Relaxed point defects in CdHg2STe2 (Imm2)

Each is one defect in a periodic cell, named by the atoms that it adds and removes. Nearby atoms may have rearranged, and its site needn't be the most stable one. Unless it was free, the lattice is the bulk crystal's, which may come from another functional.

One S vacancy (Cd8Hg16S7Te16, charge +2), relaxed in r2SCAN+rVV10:
47
Lattice="8.9302 0 -6.2694 -8.9302 0 -6.2694 0 13.4055 0" pbc="T T T"
Cd 0.005 13.402 -12.498
Te -0.002 2.14 -10.667
Te -0.01 11.259 -10.667
Hg -2.306 2.019 -9.079
Hg 2.304 2.018 -9.078
Hg -2.318 11.391 -9.074
Hg 2.289 11.384 -9.079
Cd -2.978 6.709 -8.999
Cd 2.986 6.697 -9.001
Te -2.186 4.456 -7.65
S 6.739 0.005 -7.56
Te -6.564 4.514 -7.635
Te 2.189 4.451 -7.64
Te 6.569 4.523 -7.609
Te -6.573 8.876 -7.612
Te 2.182 8.949 -7.648
Te 6.559 8.887 -7.634
Te -2.197 8.957 -7.639
S -6.728 13.396 -7.558
S -2.216 0.001 -7.531
S 2.228 -0.001 -7.533
Cd -4.486 0.005 -6.347
Cd 4.498 13.399 -6.347
Cd 0.008 -0.001 -6.243
Hg -4.361 4.511 -5.867
Hg -0.006 4.603 -5.891
Hg -0.004 8.798 -5.892
Hg 4.354 8.891 -5.863
Hg 4.351 4.503 -5.845
Hg -4.362 8.902 -5.844
Te -4.442 2.122 -4.491
Te 4.439 2.106 -4.485
Te -0.008 2.194 -4.477
S -4.255 6.7 -4.522
S 0.002 6.701 -4.467
S 4.261 6.702 -4.516
Te 0.001 11.207 -4.478
Te -4.451 11.298 -4.486
Te 4.436 11.282 -4.489
Cd -2.113 6.694 -3.118
Cd 2.116 6.707 -3.119
Hg -2.229 2.079 -2.785
Hg 2.214 2.054 -2.793
Hg -2.227 11.346 -2.797
Hg 2.217 11.322 -2.786
Hg 0.01 4.04 -0.087
Hg -0.014 9.36 -0.091

One S vacancy (Cd8Hg16S7Te16, charge -2), relaxed in r2SCAN+rVV10:
47
Lattice="8.9302 0 -6.2694 -8.9302 0 -6.2694 0 13.4055 0" pbc="T T T"
Cd 0.003 0.002 -12.507
Hg 0.79 5.434 -11.21
Hg -0.822 7.998 -11.209
Te 0.057 2.346 -10.942
Te -0.058 11.067 -10.937
Cd 2.543 6.547 -9.39
Cd -2.551 6.854 -9.383
Hg -2.105 2.042 -9.239
Hg 2.201 1.995 -9.231
Hg -2.214 11.4 -9.231
Hg 2.099 11.363 -9.228
Te -2.151 4.561 -7.782
Te 2.149 8.84 -7.781
S -2.228 0.027 -7.624
S 6.69 0.025 -7.582
Te 2.351 4.383 -7.589
Te -6.847 4.475 -7.606
Te 6.85 8.934 -7.621
Te -2.355 9.018 -7.584
S -6.686 13.377 -7.586
S 2.233 13.376 -7.618
Te 7.114 4.613 -7.402
Te -7.109 8.776 -7.402
Cd -4.453 0.031 -6.274
Cd -0.001 -0.001 -6.318
Cd 4.458 13.373 -6.265
Hg -4.474 4.597 -6.162
Hg 4.478 8.801 -6.171
Hg 4.7 4.645 -6.059
Hg 0.042 4.641 -5.987
Hg -4.702 8.753 -6.043
Hg -0.045 8.763 -5.986
Te -4.358 2.249 -4.495
Te -0.028 2.19 -4.524
Te 4.478 2.197 -4.523
S -4.271 6.655 -4.529
S 0.001 6.7 -4.465
S 4.276 6.741 -4.534
Te 4.351 11.148 -4.496
Te -4.489 11.209 -4.529
Te 0.025 11.214 -4.525
Cd -2.182 6.67 -3.05
Cd 2.184 6.723 -3.057
Hg 2.243 2.096 -2.819
Hg -2.257 11.317 -2.828
Hg -2.194 2.281 -2.639
Hg 2.183 11.115 -2.633

One S vacancy (Cd8Hg16S7Te16, charge -1, atomic moments summing to 0.6 μB), relaxed in r2SCAN+rVV10:
47
Lattice="8.9302 0 -6.2694 -8.9302 0 -6.2694 0 13.4055 0" pbc="T T T"
Cd 0.002 0.001 -12.511
Hg 0.6 5.389 -11.365
Hg -0.603 8.04 -11.362
Te 0.061 2.348 -10.916
Te -0.063 11.065 -10.905
Cd 2.501 6.532 -9.453
Cd -2.491 6.867 -9.454
Hg 2.214 1.955 -9.212
Hg -2.125 2.068 -9.228
Hg 2.123 11.333 -9.215
Hg -2.23 11.447 -9.212
Te -2.132 4.587 -7.798
Te 2.133 8.812 -7.793
S -2.226 0.051 -7.61
Te 2.292 4.395 -7.64
Te -6.833 4.492 -7.574
Te 6.834 8.911 -7.584
Te -2.298 9.006 -7.643
S -6.679 13.358 -7.55
S 2.23 13.353 -7.606
S 6.681 0.042 -7.547
Te 7.081 4.608 -7.384
Te -7.082 8.788 -7.38
Cd 0 0 -6.294
Cd -4.436 0.018 -6.241
Hg -4.432 4.587 -6.168
Hg 4.435 8.807 -6.166
Cd 4.439 13.386 -6.235
Hg 4.636 4.636 -6.086
Hg -4.641 8.768 -6.082
Hg 0.027 4.66 -5.967
Hg -0.036 8.743 -5.97
Te -0.025 2.207 -4.51
Te 4.447 2.222 -4.498
Te -4.358 2.251 -4.485
S -4.297 6.663 -4.545
S 4.304 6.736 -4.535
Te 4.349 11.148 -4.484
Te -4.457 11.182 -4.503
Te 0.013 11.196 -4.513
S 0.001 6.701 -4.431
Cd -2.207 6.654 -3.047
Cd 2.204 6.743 -3.045
Hg 2.216 2.048 -2.783
Hg -2.233 11.354 -2.782
Hg -2.194 2.274 -2.642
Hg 2.174 11.125 -2.644

One Te vacancy (Cd8Hg16S8Te15, charge +2), relaxed in r2SCAN+rVV10:
47
Lattice="8.9302 0 -6.2694 -8.9302 0 -6.2694 0 13.4055 0" pbc="T T T"
Hg -0.012 8.939 -12.138
S -0.003 6.756 -10.703
Te 0 11.332 -10.659
Cd -2.256 6.742 -9.46
Cd 2.248 6.734 -9.459
Hg -2.312 11.276 -9.048
Hg 2.307 11.262 -9.042
Hg 2.685 2.085 -8.653
Hg -2.684 2.103 -8.642
Te 6.619 4.454 -7.657
S -6.664 0.005 -7.603
S 6.686 0.009 -7.58
Te -6.641 4.441 -7.636
Te -2.195 4.587 -7.607
Te 2.176 4.573 -7.616
Te -6.739 8.884 -7.605
Te -2.191 8.868 -7.619
Te 2.168 8.861 -7.616
Te 6.719 8.896 -7.608
S -2.247 13.345 -7.512
S 2.266 13.335 -7.502
Cd 0.009 13.383 -6.262
Cd -4.5 13.328 -6.203
Cd 4.516 13.314 -6.19
Hg 4.441 8.747 -6.025
Hg -4.462 8.768 -6.022
Hg -4.451 4.727 -5.903
Hg 4.425 4.709 -5.914
Hg -0.016 8.77 -5.856
Hg -0.01 4.634 -5.83
Te -4.535 2.218 -4.544
Te -0.004 2.174 -4.514
Te 4.547 2.212 -4.547
Te -4.46 11.147 -4.488
Te 4.457 11.128 -4.488
Te -0.009 11.217 -4.481
S 0.004 6.7 -4.369
S 4.444 6.74 -4.42
S -4.45 6.759 -4.416
Cd -2.24 6.708 -3.114
Cd 2.243 6.687 -3.101
Hg -2.254 2.029 -2.89
Hg 2.256 2.038 -2.907
Hg -2.252 11.295 -2.81
Hg 2.236 11.275 -2.819
Cd 0.018 12.974 -0.338
Hg -0.019 5.173 -0.088

One Te vacancy (Cd8Hg16S8Te15, charge -2), relaxed in r2SCAN+rVV10:
47
Lattice="8.9302 0 -6.2694 -8.9302 0 -6.2694 0 13.4055 0" pbc="T T T"
Hg 0.015 8.6 -12.215
Hg -0.307 4.016 -11.432
Te 0.052 11.071 -10.739
S -0.033 6.657 -10.606
Hg 1.242 1.358 -10.333
Hg -1.765 2.617 -9.576
Cd 2.197 6.643 -9.273
Cd -2.268 6.727 -9.33
Hg 2.298 11.431 -9.029
Hg -2.171 11.514 -9.016
S -2.062 0.326 -7.772
Te 2.172 4.232 -7.83
S 2.277 0.155 -7.666
S -6.561 0.011 -7.551
Te -6.651 8.917 -7.602
Te 2.285 8.937 -7.599
Te 6.687 8.889 -7.615
Te -2.26 9.005 -7.611
Te -2.279 4.582 -7.481
Te 6.822 4.556 -7.511
S 6.821 0.1 -7.442
Te -7.031 4.468 -7.303
Cd 0.094 0.088 -6.355
Cd 4.428 0.103 -6.289
Cd -4.208 0.209 -6.325
Cd -8.773 13.29 -6.221
Hg 4.358 4.543 -6.134
Hg 0.153 4.666 -5.987
Hg -4.601 4.452 -5.892
Hg 0.008 8.807 -5.93
Hg 4.474 8.703 -5.816
Hg -4.444 8.793 -5.797
Te 0.015 2.217 -4.462
Te 4.543 11.248 -4.516
Te -4.379 11.327 -4.514
Te -0.001 11.289 -4.495
Te 4.521 2.23 -4.407
S 4.408 6.581 -4.377
S -4.498 6.663 -4.393
S 0.032 6.716 -4.393
Te -4.657 2.129 -4.313
Cd -2.248 6.649 -3.136
Cd 2.21 6.592 -2.974
Hg -2.294 2.208 -2.81
Hg 2.282 11.366 -2.847
Hg 2.242 2.216 -2.706
Hg -2.206 11.411 -2.69

One Te vacancy (Cd8Hg16S8Te15, charge -1, atomic moments summing to 0.6 μB), relaxed in r2SCAN+rVV10:
47
Lattice="8.9302 0 -6.2694 -8.9302 0 -6.2694 0 13.4055 0" pbc="T T T"
Hg 0.008 8.596 -12.205
Hg -0.307 4.058 -11.522
Te 0.075 11.125 -10.724
S -0.025 6.612 -10.6
Hg 1.227 1.711 -10.229
Hg -1.756 2.484 -9.521
Cd 2.234 6.615 -9.286
Cd -2.283 6.739 -9.34
Hg -2.187 11.499 -9.056
Hg 2.332 11.414 -8.996
S -2.067 0.297 -7.767
Te 2.178 4.213 -7.827
S 2.246 0.183 -7.712
Te -6.643 8.903 -7.566
Te 2.281 8.914 -7.619
Te 6.679 8.899 -7.588
Te -2.25 9.004 -7.624
S -6.584 0.046 -7.535
Te -2.246 4.538 -7.55
Te 6.783 4.499 -7.486
S 6.8 0.078 -7.427
Te -6.992 4.476 -7.336
Cd 0.098 0.072 -6.349
Cd 4.391 0.098 -6.314
Cd -4.226 0.178 -6.334
Cd -8.773 13.284 -6.23
Hg 4.323 4.552 -6.084
Hg 0.148 4.662 -5.995
Hg -4.568 4.478 -5.92
Hg 0.011 8.814 -5.934
Hg 4.448 8.734 -5.806
Hg -4.409 8.774 -5.792
Te -0.01 2.215 -4.47
Te -4.375 11.312 -4.512
Te 0.008 11.28 -4.491
Te 4.499 11.263 -4.507
Te -4.677 2.136 -4.352
Te 4.551 2.215 -4.42
S -4.44 6.639 -4.383
S 4.399 6.594 -4.386
S 0.033 6.708 -4.41
Cd -2.199 6.667 -3.094
Cd 2.203 6.617 -2.991
Hg -2.3 2.141 -2.789
Hg 2.261 11.348 -2.793
Hg 2.237 2.223 -2.734
Hg -2.198 11.403 -2.703

One Te vacancy (Cd8Hg16S8Te15, charge -3, atomic moments summing to 0.6 μB), relaxed in r2SCAN+rVV10:
47
Lattice="8.9302 0 -6.2694 -8.9302 0 -6.2694 0 13.4055 0" pbc="T T T"
Hg -0.003 8.71 -12.168
Hg -0.068 4.021 -11.317
Te 0.021 11.155 -10.709
S -0.029 6.744 -10.606
Hg 1.215 1.379 -10.378
Hg -1.541 2.244 -9.584
Cd -2.256 6.673 -9.335
Cd 2.186 6.652 -9.278
Hg 2.28 11.449 -8.991
Hg -2.223 11.456 -8.965
Te 2.171 4.263 -7.805
S -6.606 0.046 -7.578
S -2.158 0.168 -7.595
S 2.256 0.161 -7.626
Te -2.284 4.47 -7.573
Te -6.678 8.911 -7.616
Te -2.269 8.943 -7.596
Te 2.27 8.941 -7.585
Te 6.705 8.91 -7.648
S 6.783 0.136 -7.466
Te 6.905 4.567 -7.47
Te -6.971 4.535 -7.422
Cd 0.074 0.071 -6.31
Cd 4.412 0.167 -6.259
Cd -8.817 13.326 -6.255
Cd -4.331 0.166 -6.24
Hg 4.408 4.538 -6.18
Hg -4.569 4.463 -5.964
Hg 0.071 4.676 -6.027
Hg 4.504 8.75 -5.853
Hg 0 8.797 -5.908
Hg -4.474 8.761 -5.817
Te -0.006 2.229 -4.468
Te -4.425 11.277 -4.477
Te 0 11.268 -4.466
Te 4.532 11.27 -4.519
Te 4.61 2.272 -4.395
S 4.453 6.623 -4.434
S -4.506 6.653 -4.385
S 0.017 6.711 -4.395
Te -4.737 2.168 -4.305
Cd -2.264 6.612 -3.114
Cd 2.264 6.605 -3.059
Hg -2.348 2.298 -2.86
Hg 2.293 2.267 -2.8
Hg 2.293 11.366 -2.813
Hg -2.222 11.446 -2.688

One Hg vacancy (Cd8Hg15S8Te16, charge -2), relaxed in r2SCAN+rVV10:
47
Lattice="8.9302 0 -6.2694 -8.9302 0 -6.2694 0 13.4055 0" pbc="T T T"
Cd -0.001 0.139 -12.433
Hg 0.001 8.655 -12.124
Te 0.01 2.499 -10.921
S -0.003 6.548 -10.79
Te -0.002 11.213 -10.801
Cd -2.13 6.669 -9.437
Cd 2.127 6.663 -9.442
Hg 2.091 2.049 -9.177
Hg -2.091 2.058 -9.197
Hg -2.229 11.323 -9.074
Hg 2.22 11.326 -9.077
S -2.226 0.02 -7.58
S 2.237 0.012 -7.57
S 6.711 0.062 -7.556
Te -2.266 4.488 -7.614
Te 2.27 4.487 -7.613
Te -6.716 8.874 -7.64
Te -2.251 8.88 -7.619
Te 2.244 8.877 -7.627
Te 6.713 8.875 -7.637
S -6.698 0.059 -7.545
Te -7.061 4.547 -7.418
Te 7.071 4.561 -7.41
Cd 0.002 0.004 -6.269
Cd 4.481 0.049 -6.255
Cd -4.46 0.052 -6.254
Hg -4.641 4.624 -6.102
Hg 4.642 4.625 -6.1
Hg 0 4.601 -5.941
Hg -4.502 8.72 -5.901
Hg -0.001 8.743 -5.921
Hg 4.491 8.722 -5.906
Te -4.459 2.233 -4.463
Te -0.004 2.167 -4.467
Te 4.451 2.231 -4.466
Te -4.45 11.212 -4.503
Te -0.002 11.207 -4.477
Te 4.446 11.212 -4.501
S -4.485 6.643 -4.401
S 4.489 6.647 -4.402
S 0 6.685 -4.397
Cd 2.269 6.543 -3.074
Cd -2.266 6.55 -3.073
Hg -2.264 2.308 -2.709
Hg 2.25 2.282 -2.714
Hg -2.241 11.359 -2.738
Hg 2.229 11.362 -2.737

One Cd vacancy (Cd7Hg16S8Te16, charge -2), relaxed in r2SCAN+rVV10:
47
Lattice="8.9302 0 -6.2694 -8.9302 0 -6.2694 0 13.4055 0" pbc="T T T"
Hg -0.004 4.464 -11.995
Hg -0.007 8.948 -12.007
Te -0.008 1.865 -11.022
Te 0.008 11.536 -11.018
S 0.005 6.707 -10.697
Cd -2.229 6.699 -9.392
Cd 2.239 6.706 -9.394
Hg -2.084 2.07 -9.198
Hg 2.067 2.074 -9.204
Hg -2.069 11.326 -9.204
Hg 2.077 11.326 -9.192
S 2.176 0 -7.602
Te -6.758 4.51 -7.61
Te -2.233 4.475 -7.64
Te 2.225 4.477 -7.646
Te 6.755 4.509 -7.61
Te -6.752 8.888 -7.608
Te -2.227 8.928 -7.645
Te 2.231 8.925 -7.636
Te 6.753 8.892 -7.616
S -2.161 13.401 -7.602
S 6.674 0.003 -7.386
S -6.657 13.398 -7.395
Cd 4.39 0.001 -6.326
Cd -4.377 13.403 -6.329
Cd 0.008 -0.001 -6.223
Hg 4.492 4.582 -5.951
Hg -4.507 4.577 -5.945
Hg -0.005 4.567 -5.911
Hg -4.496 8.822 -5.943
Hg -0.003 8.842 -5.907
Hg 4.503 8.824 -5.941
Te -4.449 2.173 -4.465
Te 4.439 2.178 -4.464
Te -4.443 11.227 -4.464
Te 4.451 11.229 -4.464
Te 0 2.176 -4.399
S -4.455 6.7 -4.443
S 0.006 6.702 -4.443
S 4.465 6.701 -4.442
Te -0.001 11.231 -4.395
Cd -2.229 6.696 -3.122
Cd 2.24 6.701 -3.12
Hg -2.268 1.964 -2.67
Hg 2.264 1.962 -2.662
Hg -2.274 11.443 -2.66
Hg 2.266 11.43 -2.67

One interstitial S atom (Cd8Hg16S9Te16, charge -2), loosely relaxed in r2SCAN+rVV10:
49
Lattice="8.9302 0 -6.2694 -8.9302 0 -6.2694 0 13.4055 0" pbc="T T T"
Cd 0.005 13.14 -12.432
Hg 0.005 4.327 -11.916
Te 0.065 10.692 -11.158
S 0.004 6.716 -10.907
Te -0.008 1.982 -10.546
Cd -2.136 6.786 -9.506
Cd 2.144 6.796 -9.511
Hg -2.031 11.37 -8.854
Hg 2.093 11.382 -8.751
Hg -2.283 2.013 -8.721
Hg 2.271 1.977 -8.739
S 0.008 12.789 -8.664
Te -6.519 8.847 -7.896
Te 6.494 8.853 -7.902
S -6.87 0.069 -7.678
S 6.888 0.054 -7.681
Te -6.839 4.491 -7.672
Te 6.842 4.498 -7.662
Te 2.191 4.628 -7.662
Te -2.19 4.642 -7.636
Te -2.267 8.878 -7.573
Te 2.247 8.859 -7.547
S -2.711 0.122 -7.179
S 2.706 0.125 -7.147
Cd -0.036 0.003 -6.284
Cd -4.918 0.177 -6.099
Cd 4.936 0.182 -6.109
Hg -4.542 4.664 -6.129
Hg 4.524 4.674 -6.137
Hg 0.015 4.717 -5.906
Hg -0.026 8.82 -5.906
Hg -4.552 8.924 -5.876
Hg 4.541 8.929 -5.867
Te -0.004 2.224 -4.595
S -4.56 6.713 -4.533
S 4.569 6.711 -4.53
Te 0.011 11.245 -4.465
Te -4.63 2.396 -4.397
Te 4.638 2.405 -4.411
S 0.001 6.744 -4.374
Te -4.744 11.303 -4.395
Te 4.739 11.313 -4.401
Cd -2.339 6.586 -3.259
Cd 2.346 6.59 -3.261
Hg 2.274 2.112 -2.961
Hg -2.36 11.406 -2.953
Hg -2.267 2.12 -2.935
Hg 2.364 11.405 -2.918
Hg -0.025 8.589 -0.307

One interstitial S atom (Cd8Hg16S9Te16, charge -1, atomic moments summing to 0.6 μB), loosely relaxed in r2SCAN+rVV10:
49
Lattice="8.9302 0 -6.2694 -8.9302 0 -6.2694 0 13.4055 0" pbc="T T T"
Hg -0.009 4.305 -12.008
Te 0.602 10.924 -11.361
S -0.031 6.622 -10.769
Te -0.024 1.964 -10.604
Cd 2.186 6.755 -9.479
Cd -2.205 6.72 -9.409
S 0.027 12.353 -8.983
Hg 2.244 2.085 -8.891
Hg -2.26 2.057 -8.811
Hg -2.263 11.368 -8.823
Hg 2.442 11.402 -8.433
Te 6.553 8.985 -7.839
S -6.75 0.14 -7.73
S 6.792 0.089 -7.685
Te -6.828 4.532 -7.663
Te 6.8 4.546 -7.65
Te -6.738 8.922 -7.749
Te -2.181 4.59 -7.57
Te 2.151 4.619 -7.613
Te 2.2 8.813 -7.517
Te -2.295 8.866 -7.55
S -2.597 0.107 -7.268
S 2.57 0.231 -7.195
Cd -0.048 13.303 -6.541
Hg 8.663 8.537 -6.154
Cd -4.817 0.107 -6.104
Cd 4.834 0.171 -6.101
Hg -4.545 4.658 -6.088
Hg 4.49 4.691 -6.107
Hg 4.527 8.791 -5.913
Hg -4.609 8.856 -5.929
Hg 0.002 4.645 -5.778
Hg -0.081 8.836 -5.842
Te -0.017 2.099 -4.649
S -4.534 6.711 -4.491
S 4.522 6.694 -4.453
Te 4.684 11.245 -4.488
Te 0.086 11.3 -4.521
Te -4.571 2.347 -4.432
Te 4.616 2.398 -4.43
S -0.016 6.742 -4.357
Te -4.673 11.258 -4.377
Cd -2.322 6.696 -3.185
Cd 2.294 6.722 -3.171
Hg -2.283 11.497 -3.06
Hg 2.233 2.2 -3.009
Hg -2.22 2.187 -2.928
Hg 2.387 11.404 -2.867
Cd 0.004 13.305 -0.102

One interstitial Te atom (Cd8Hg16S8Te17, charge -2), loosely relaxed in r2SCAN+rVV10:
49
Lattice="8.9302 0 -6.2694 -8.9302 0 -6.2694 0 13.4055 0" pbc="T T T"
Cd 0.024 13.052 -12.47
Hg -0.012 4.505 -11.678
Te 0.264 10.595 -11.293
S -0.011 6.928 -11.007
Te -0.008 2 -10.588
Cd 2.071 6.848 -9.563
Cd -2.053 6.775 -9.504
Hg 2.219 1.971 -8.704
Hg -2.294 11.243 -8.708
Te 0.067 12.576 -8.738
Hg -2.211 1.973 -8.636
Hg 2.52 11.369 -8.161
Te 6.276 8.876 -8.062
Te -6.406 8.77 -8.007
Te 2.115 4.665 -7.686
Te -2.15 4.627 -7.626
Te -2.385 8.746 -7.461
Te 2.329 8.727 -7.414
S -2.823 0.097 -7.129
S 2.794 0.249 -6.988
Hg -4.589 4.629 -6.257
Hg 4.532 4.681 -6.342
Cd -0.273 0.028 -6.169
Cd 5.115 0.301 -6.089
Cd -5.045 0.239 -6.028
Hg -0.062 8.937 -5.943
Hg 0 4.796 -5.834
Hg 4.69 8.798 -5.694
Hg -4.723 8.875 -5.737
Te 0.001 2.28 -4.58
S -4.611 6.608 -4.54
S 4.626 6.559 -4.51
Te 4.776 11.323 -4.506
Te -4.649 2.431 -4.357
Te 4.757 2.494 -4.407
S -0.005 6.828 -4.356
Te -4.958 11.31 -4.4
Te 0.063 11.259 -4.384
Cd 2.352 6.439 -3.312
Cd -2.357 6.527 -3.294
Hg -2.465 11.493 -3.207
Hg 2.372 2.092 -3.08
Hg -2.273 2.136 -2.926
Hg 2.493 11.376 -2.847
S -1.993 0.02 -1.491
S 2.07 0.089 -1.477
Te 1.993 4.417 -1.411
Te -1.992 4.504 -1.401
Hg -0.106 8.925 -0.865

One interstitial Hg atom (Cd8Hg17S8Te16, charge +2), relaxed in r2SCAN+rVV10:
49
Lattice="8.9302 0 -6.2694 -8.9302 0 -6.2694 0 13.4055 0" pbc="T T T"
Hg -0.05 8.655 -12.428
Hg -0.002 4.613 -12.313
Te -0.364 11.16 -10.947
Te -0.027 2.215 -10.835
S 0.022 6.703 -10.808
Hg 2.27 11.2 -10.774
Cd 2.25 6.641 -9.611
Cd -2.172 6.618 -9.517
Hg 2.217 2.244 -9.237
Hg -2.227 2.215 -9.145
Hg -2.335 11.356 -8.769
Hg 2.21 11.28 -7.76
Te -6.692 4.527 -7.667
Te 2.235 4.588 -7.673
Te -2.096 8.818 -7.742
Te 6.583 8.82 -7.72
Te -6.7 8.982 -7.723
S -2.199 0.149 -7.612
S 6.664 0.156 -7.607
Te -2.2 4.556 -7.624
Te 6.642 4.565 -7.624
S -6.697 13.366 -7.563
S 2.222 0.243 -7.459
Te 2.215 8.66 -7.517
Cd -4.432 0.063 -6.353
Cd -0.085 0.161 -6.191
Cd 4.533 0.151 -6.207
Hg -4.402 8.645 -6.201
Hg -4.476 4.598 -6.011
Hg 0.023 4.686 -5.967
Hg 4.423 4.666 -5.941
Hg -0.101 8.808 -5.771
Hg 4.531 8.795 -5.81
Te -4.03 11.155 -4.71
Te -4.451 2.198 -4.548
Te 0.041 2.314 -4.453
S -4.459 6.715 -4.546
Te -0.083 11.294 -4.492
Te 4.564 11.282 -4.51
Te 4.423 2.289 -4.449
S 0.004 6.699 -4.394
S 4.479 6.702 -4.4
Cd -2.274 6.633 -3.239
Cd 2.245 6.722 -3.134
Hg 2.247 11.404 -2.959
Hg -2.233 2.223 -2.876
Hg 2.23 2.057 -2.726
Hg -2.133 11.355 -2.477
Cd -0.037 0.055 -0.076

One interstitial Cd atom (Cd9Hg16S8Te16, charge +2), relaxed in r2SCAN+rVV10:
49
Lattice="8.9302 0 -6.2694 -8.9302 0 -6.2694 0 13.4055 0" pbc="T T T"
Hg -0.024 4.556 -12.238
Hg 0.235 8.762 -11.901
Te -0.048 11.263 -10.774
Te -0.011 2.177 -10.749
S -0.039 6.61 -10.679
Cd 2.15 6.582 -9.377
Cd -2.268 6.685 -9.396
Cd 4.469 8.886 -9.199
Hg -2.237 2.112 -9.066
Hg 2.177 2.059 -9.054
Hg -2.28 11.379 -9.061
Hg 2.142 11.413 -9.08
Te -6.799 8.911 -7.667
Te -2.131 8.92 -7.67
S -6.69 0.025 -7.565
S -2.228 0.022 -7.563
Te -6.706 4.533 -7.609
Te -2.228 4.528 -7.606
Te 2.27 4.463 -7.598
Te 6.659 4.467 -7.599
Te 2.101 8.89 -7.589
Te 6.833 8.903 -7.589
S 2.241 0.004 -7.534
S 6.698 0.01 -7.532
Cd -4.46 0.162 -6.359
Cd -0.005 0.042 -6.299
Cd 4.469 0.028 -6.268
Hg -4.464 8.758 -6.214
Hg -4.47 4.45 -5.975
Hg 0.015 4.559 -5.969
Hg 4.463 4.591 -5.872
Hg 4.467 8.804 -5.879
Hg -0.239 8.779 -5.634
Te 0.005 2.18 -4.479
Te 4.462 2.177 -4.464
Te 4.458 11.227 -4.503
Te -4.471 11.271 -4.536
Te 0.043 11.27 -4.498
Te -4.469 2.159 -4.405
S 0.053 6.621 -4.421
S -4.458 6.742 -4.43
S 4.474 6.71 -4.441
Cd -2.13 6.591 -3.105
Cd 2.281 6.684 -3.136
Hg -2.188 2.062 -2.786
Hg 2.228 2.118 -2.796
Hg -2.165 11.425 -2.817
Hg 2.267 11.372 -2.78
Cd 0.018 0.039 -0.031

S in place of one Hg atom (Cd8Hg15S9Te16, charge +2), relaxed in r2SCAN+rVV10:
48
Lattice="8.9302 0 -6.2694 -8.9302 0 -6.2694 0 13.4055 0" pbc="T T T"
S 0.041 4.407 -12.446
Hg -0.01 8.831 -12.13
Te 0.023 2.29 -10.949
Te -0.006 11.303 -10.72
S -0.038 6.796 -10.636
Cd -2.227 6.838 -9.393
Cd 2.165 6.814 -9.422
Hg -2.283 2.2 -9.061
Hg -2.254 11.35 -9.054
Hg 2.237 11.334 -9.053
Hg 2.304 2.166 -9.032
S -2.178 0.091 -7.627
S 2.186 0.065 -7.605
Te -6.773 4.33 -7.565
Te -2.294 4.6 -7.627
Te 2.293 4.592 -7.638
Te 2.229 8.936 -7.589
Te -2.253 8.966 -7.567
S -6.654 13.333 -7.553
S 6.678 13.337 -7.557
Te 6.775 4.335 -7.544
Te -6.698 8.873 -7.535
Te 6.678 8.866 -7.54
Cd -4.39 13.38 -6.318
Cd -0.007 13.389 -6.265
Cd 4.417 13.361 -6.324
Hg 0.004 4.704 -5.994
Hg -4.449 8.776 -5.855
Hg -0.004 8.826 -5.911
Hg 4.426 8.768 -5.868
Hg -4.414 4.655 -5.775
Hg 4.412 4.672 -5.782
Te 0.012 2.252 -4.559
Te -4.448 2.171 -4.5
Te 4.469 2.169 -4.528
Te -4.475 11.242 -4.489
Te -0.008 11.237 -4.454
Te 4.466 11.229 -4.491
S -0.02 6.708 -4.413
S -4.442 6.709 -4.319
S 4.398 6.711 -4.306
Cd -2.18 6.709 -3.044
Cd 2.13 6.737 -3.049
Hg 2.211 1.817 -2.928
Hg -2.169 1.856 -2.902
Hg -2.263 11.224 -2.8
Hg 2.246 11.221 -2.808
Cd 0.011 13.332 -0.1

S in place of one Hg atom (Cd8Hg15S9Te16, charge +1, atomic moments summing to 0.6 μB), loosely relaxed in r2SCAN+rVV10:
48
Lattice="8.9302 0 -6.2694 -8.9302 0 -6.2694 0 13.4055 0" pbc="T T T"
Cd 0.01 0.07 -12.511
Hg -0.027 8.645 -11.983
Te 0.018 2.325 -10.797
Te -0.006 11.248 -10.778
S -0.03 6.674 -10.485
Cd -2.236 6.824 -9.318
Cd 2.195 6.796 -9.346
Hg -2.208 11.348 -9.076
Hg 2.172 11.33 -9.054
Hg -2.142 2.143 -9.016
Hg 2.166 2.121 -8.991
Te 6.813 4.363 -7.739
S -2.203 0.039 -7.571
S 2.212 0.022 -7.552
Te -2.373 4.561 -7.591
Te 2.368 4.557 -7.591
Te 2.256 8.949 -7.556
Te -6.766 8.842 -7.518
Te 6.74 8.85 -7.53
Te -2.279 8.985 -7.544
S -6.691 13.352 -7.537
S 6.72 13.359 -7.542
Cd -4.424 13.371 -6.303
Cd 4.451 13.359 -6.316
Cd -0.005 13.352 -6.249
Hg -0.006 4.714 -6.077
Hg -4.505 8.841 -5.869
Hg -0.008 8.813 -5.937
Hg 4.482 8.83 -5.878
Hg -4.505 4.63 -5.742
Hg 4.485 4.638 -5.73
Te 0.008 2.244 -4.613
Te 4.557 2.14 -4.494
Te -4.538 2.151 -4.478
S -4.49 6.745 -4.358
S -0.009 6.707 -4.438
Te -0.001 11.211 -4.438
Te -4.478 11.263 -4.43
Te 4.447 11.253 -4.439
S 4.469 6.751 -4.348
Cd -2.214 6.75 -3.121
Cd 2.189 6.763 -3.12
Hg -2.198 1.795 -2.992
Hg 2.222 1.753 -3.018
Hg -2.235 11.225 -2.756
Hg 2.215 11.211 -2.738
Te 2.153 4.341 -1.517
S 0.036 4.848 -0.333
